Relaxed structures: Pnma Pt2Ge3(100) on P42/nmc ZrO2(101)

1 cell of Pt2Ge3(100) on 1 of ZrO2(101), with [010] along [010]; the film is strained by +4.7% and +1.9% in the plane and −2.9% along its normal. The learned potential PET-MAD placed the film on the substrate, for up to three pairs of terminations. DFT then relaxed up to 6 Å on each side of the interface, with the rest of the substrate held and the rest of the film rigid, and the same atoms of each slab alone.

The interface (12 Ge, 28 O, 8 Pt and 14 Zr atoms), relaxed in r2SCAN+rVV10:
62
Lattice="3.5958 0 0 0 6.3232 0 0 0 50.4" pbc="T T F"
O 1.778 5.756 7.354
O 0.002 2.259 7.57
Zr 1.793 1.315 8.184
Zr 0.019 4.576 8.3
O 1.805 3.701 8.872
O 3.587 0.112 9.131
O 1.793 1.537 10.268
O 0.005 4.298 10.536
Zr 1.799 3.415 11.128
Zr 0.002 0.289 11.183
O 1.799 5.743 11.755
O 3.595 2.171 12.034
O 1.798 3.611 13.218
O 0 0.022 13.513
Zr 0 2.328 14.105
Zr 1.798 5.489 14.105
O 1.798 1.471 14.697
O 0 4.206 14.991
O 1.798 5.655 16.176
O 0 2.067 16.47
Zr 1.798 1.211 17.062
Zr 0 4.372 17.062
O 1.798 3.516 17.654
O 0 6.251 17.949
O 1.798 1.377 19.133
O 0 4.112 19.428
Zr 0 0.094 20.02
Zr 1.798 3.256 20.02
O 1.798 5.561 20.612
O 0 1.973 20.907
O 1.77 3.44 22.086
O 0.011 6.135 22.387
Zr 0.045 2.103 22.962
Zr 1.808 5.309 22.99
O 1.839 1.275 23.522
O 3.548 3.985 23.876
O 1.681 5.51 25.07
O 0.075 1.704 25.385
Zr 0.088 4.123 25.889
Zr 1.908 1.001 26.055
O 1.878 3.261 26.359
O 3.34 5.785 27.137
Ge 1.425 1.93 28.654
Ge 3.254 5.404 29.074
Pt 1.445 3.976 30.137
Pt 3.227 1.34 30.21
Ge 1.44 6.152 31.452
Ge 3.243 3.238 31.946
Pt 3.242 0.825 32.972
Ge 3.241 4.83 33.924
Ge 1.444 1.672 34.47
Pt 1.443 4.005 35.445
Ge 1.446 0.094 36.419
Ge 3.243 3.119 37.043
Pt 3.244 0.795 38.056
Pt 1.445 4.59 38.291
Ge 1.447 2.255 39.272
Ge 3.243 5.284 39.914
Pt 3.239 1.361 40.922
Ge 3.245 3.68 41.852
Ge 1.443 0.559 42.424
Pt 1.447 4.614 43.109

The strained slab of Pnma Pt2Ge3(100) alone (12 Ge and 8 Pt atoms), relaxed in r2SCAN+rVV10:
20
Lattice="3.5958 0 0 0 6.3232 0 0 0 28" pbc="T T F"
Ge 1.458 2.106 6.648
Ge 3.255 5.336 7.477
Pt 3.256 1.443 8.29
Pt 1.457 3.896 8.477
Ge 1.457 6.233 9.594
Ge 3.255 3.17 10.188
Pt 3.255 0.814 11.168
Ge 3.253 4.831 12.113
Ge 1.457 1.674 12.658
Pt 1.456 4.007 13.634
Ge 1.459 0.095 14.607
Ge 3.256 3.12 15.232
Pt 3.256 0.797 16.244
Pt 1.457 4.591 16.48
Ge 1.459 2.256 17.46
Ge 3.256 5.285 18.102
Pt 3.252 1.363 19.11
Ge 3.257 3.681 20.04
Ge 1.455 0.561 20.613
Pt 1.459 4.616 21.297

The interface (12 Ge, 28 O, 8 Pt and 14 Zr atoms), relaxed in r2SCAN+rVV10:
62
Lattice="3.5958 0 0 0 6.3232 0 0 0 50.4" pbc="T T F"
O 1.778 5.756 7.489
O 0.002 2.259 7.705
Zr 1.793 1.315 8.319
Zr 0.019 4.576 8.435
O 1.805 3.701 9.007
O 3.587 0.112 9.267
O 1.793 1.537 10.403
O 0.005 4.298 10.671
Zr 0.002 0.289 11.318
Zr 1.799 3.415 11.263
O 1.799 5.743 11.89
O 3.595 2.171 12.169
O 1.798 3.611 13.353
O 0 0.022 13.648
Zr 0 2.328 14.24
Zr 1.798 5.489 14.24
O 1.798 1.471 14.832
O 0 4.206 15.127
O 1.798 5.655 16.311
O 0 2.067 16.606
Zr 1.798 1.211 17.198
Zr 0 4.372 17.198
O 1.798 3.516 17.79
O 0 6.251 18.084
O 1.798 1.377 19.269
O 0 4.112 19.563
Zr 0 0.094 20.155
Zr 1.798 3.256 20.155
O 1.798 5.561 20.747
O 0 1.973 21.042
O 1.775 3.441 22.223
O 0.009 6.132 22.514
Zr 0.034 2.108 23.105
Zr 1.805 5.311 23.112
O 1.828 1.264 23.64
O 3.557 3.998 24.007
O 1.731 5.516 25.227
O 0.054 1.651 25.422
Zr 0.021 4.232 26.021
Zr 1.906 1.048 26.175
O 1.815 3.251 26.426
O 3.381 5.921 27.24
Pt 2.944 2.692 28.363
Ge 3.251 5.06 29.012
Ge 1.112 1.756 29.638
Pt 1.404 5.804 30.529
Ge 1.406 3.396 31.528
Ge 3.2 0.391 32.181
Pt 3.177 2.717 33.171
Pt 1.391 5.234 33.39
Ge 1.391 1.237 34.403
Ge 3.189 4.53 35.028
Pt 3.186 2.123 35.999
Ge 3.19 6.11 36.973
Ge 1.39 2.949 37.524
Pt 1.391 5.276 38.483
Ge 1.391 1.344 39.468
Ge 3.193 4.389 40.077
Pt 3.191 2.085 41.158
Pt 1.401 5.901 41.323
Ge 1.395 3.494 42.231
Ge 3.198 0.266 42.935

The strained slab of Pnma Pt2Ge3(100) alone (12 Ge and 8 Pt atoms), relaxed in r2SCAN+rVV10:
20
Lattice="3.5958 0 0 0 6.3232 0 0 0 28" pbc="T T F"
Pt 3.16 2.635 6.683
Ge 3.16 4.907 7.377
Ge 1.362 1.718 7.975
Pt 1.362 5.72 8.886
Ge 1.362 3.333 9.896
Ge 3.16 0.32 10.518
Pt 3.16 2.648 11.539
Pt 1.363 5.166 11.75
Ge 1.362 1.17 12.763
Ge 3.161 4.463 13.388
Pt 3.158 2.056 14.359
Ge 3.161 6.042 15.333
Ge 1.361 2.881 15.884
Pt 1.362 5.209 16.843
Ge 1.362 1.277 17.828
Ge 3.164 4.321 18.437
Pt 3.162 2.018 19.518
Pt 1.372 5.833 19.683
Ge 1.367 3.427 20.591
Ge 3.169 0.199 21.295
